Relaxed point defects in Ag2CdSiS4 (Pmn21)

Each is one defect in a periodic cell, named by the atoms that it adds and removes. Nearby atoms may have rearranged, and its site needn't be the most stable one. Unless it was free, the lattice is the bulk crystal's, which may come from another functional.

Pt in place of one Ag atom (Ag11Cd6PtS24Si6, charge +1), loosely relaxed in HSE06:
48
Lattice="0 7.0444 -6.6069 7.648 0 -6.6069 -7.648 -7.0444 -6.6069" pbc="T T T"
S 1.995 1.38 -17.451
Ag -1.906 -1.299 -16.571
S 3.759 2.134 -14.513
S -1.663 -1.367 -14.064
S 1.725 -1.159 -14.042
S -0.197 2.712 -14.042
S 5.932 5.749 -13.907
S 0.376 -4.383 -13.848
Cd -3.866 -2.584 -13.525
Si 0.073 -2.271 -13.275
Cd 3.83 4.389 -13.308
Ag 1.708 1.286 -13.204
Ag -2.363 1.633 -13.123
S -0.014 -2.139 -11.161
S -3.87 -2.818 -10.972
S 3.822 4.225 -10.752
S -2.089 -5.863 -10.732
S -2.19 1.219 -10.744
S 2.131 1.2 -10.712
S 5.613 1.221 -10.695
Si -3.855 -4.798 -10.281
Cd -0.124 -4.381 -10.006
Ag -5.615 -1.123 -9.996
Si 3.864 2.243 -10.013
Si -3.88 2.33 -10.008
Cd 0.024 2.525 -10.041
Ag -2.144 -1.263 -9.935
Ag 1.952 -1.186 -9.855
Ag 1.951 5.703 -9.837
S -3.863 -4.466 -8.124
S 3.907 2.132 -7.888
S 0.03 2.732 -7.497
S 1.702 -1.346 -7.369
S -1.743 -1.21 -7.427
S 1.712 5.86 -7.359
Si -0.063 -2.321 -6.697
Ag 1.84 1.142 -6.681
Ag 5.966 1.202 -6.685
Si 0.059 4.709 -6.702
Ag -1.809 1.236 -6.6
Pt -5.21 -5.08 -6.469
Cd -3.863 -2.286 -6.5
S -0.055 -2.28 -4.579
S 0.082 4.716 -4.562
S 2.091 1.105 -4.145
S -3.782 -2.697 -4.011
Cd 0.086 2.495 -3.353
Ag -1.88 -1.149 -3.177

Pt in place of one Ag atom (Ag11Cd6PtS24Si6, atomic moments summing to 0.8 μB), relaxed in HSE06:
48
Lattice="0 7.0444 -6.6069 7.648 0 -6.6069 -7.648 -7.0444 -6.6069" pbc="T T T"
S 2.044 1.397 -17.424
Ag -1.951 -1.223 -16.611
S 3.763 2.179 -14.471
S -1.697 -1.335 -14.089
S 0.322 -4.325 -13.958
S 1.727 -1.161 -14.013
S -0.178 2.729 -14.049
S 5.93 5.807 -13.931
Cd -3.89 -2.57 -13.465
Si 0.052 -2.277 -13.309
Cd 3.809 4.457 -13.346
Ag 1.705 1.293 -13.201
Ag -2.246 1.066 -13.122
S -0.044 -2.148 -11.19
S -3.898 -2.803 -10.916
S -2.097 -5.821 -10.804
S 3.81 4.251 -10.778
S 2.125 1.208 -10.705
S 5.61 1.261 -10.698
S -2.156 1.188 -10.644
Si -3.861 -4.793 -10.207
Cd -0.101 -4.394 -9.996
Ag -5.626 -1.073 -9.959
Si -3.844 2.336 -9.979
Si 3.851 2.272 -10.026
Cd -0.004 2.522 -10.047
Ag 1.957 -1.223 -9.904
Ag -2.145 -1.306 -9.85
Ag 1.98 5.778 -9.834
S -3.677 -4.651 -8.088
S 3.869 2.175 -7.901
S -0.004 2.776 -7.497
S -1.792 -1.252 -7.354
S 1.67 -1.291 -7.399
S 1.704 5.893 -7.355
Si -0.063 -2.328 -6.7
Ag 1.8 1.181 -6.694
Ag 5.968 1.288 -6.727
Si 0.04 4.751 -6.705
Ag -1.826 1.213 -6.614
Pt -5.189 -5.11 -6.461
Cd -3.92 -2.514 -6.529
S 0.003 -2.278 -4.577
S 0.066 4.778 -4.569
S 2.075 1.147 -4.168
S -3.735 -2.694 -3.997
Cd 0.083 2.557 -3.354
Ag -1.831 -1.121 -3.22

Pt in place of one Ag atom (Ag11Cd6PtS24Si6, charge -1), loosely relaxed in HSE06:
48
Lattice="0 7.0444 -6.6069 7.648 0 -6.6069 -7.648 -7.0444 -6.6069" pbc="T T T"
Ag -1.977 -1.28 -16.562
S 3.898 2.201 -14.496
S -0.012 2.766 -14.28
S 0.01 -4.099 -14.131
S -1.806 -1.149 -14.057
S 1.705 -1.128 -14.027
S 5.965 5.767 -14.027
Cd -3.846 -2.614 -13.394
Cd 3.818 4.469 -13.38
Si -0.058 -2.112 -13.337
Ag -1.927 1.372 -13.279
Ag 1.794 1.336 -13.245
Pt 1.342 -5.067 -12.575
S -0.137 -1.96 -11.22
S -3.82 -2.894 -10.826
S 3.838 4.206 -10.811
S -2.096 -5.871 -10.681
S -5.376 1.128 -10.692
S -1.996 1.238 -10.734
S 2.189 1.168 -10.738
S 5.634 1.18 -10.719
Cd 0.007 -4.371 -10.344
Si -3.84 -4.859 -10.02
Ag 1.964 -1.307 -9.952
Si 3.903 2.23 -10.039
Si -3.721 2.267 -10.016
Cd 0.111 2.513 -10.04
Ag -5.583 -1.305 -9.922
Ag 1.995 5.772 -9.872
Ag -2.178 -1.183 -9.817
S -4.064 -5.035 -7.922
S 3.974 2.156 -7.916
S 0.006 2.706 -7.497
S 1.686 -1.258 -7.448
S 1.731 5.792 -7.389
S -1.871 -1.389 -7.334
Si -0.049 -2.347 -6.796
Cd -4.195 -2.868 -6.658
Ag 1.917 1.222 -6.717
Si 0.053 4.695 -6.743
Ag -1.817 1.067 -6.638
Ag 6.12 1.132 -6.547
S 0.058 -2.325 -4.663
S 0.032 4.771 -4.611
S 2.109 1.133 -4.195
S -3.782 -2.79 -4.142
Cd 0.097 2.519 -3.473
Ag -1.87 -1.278 -3.332
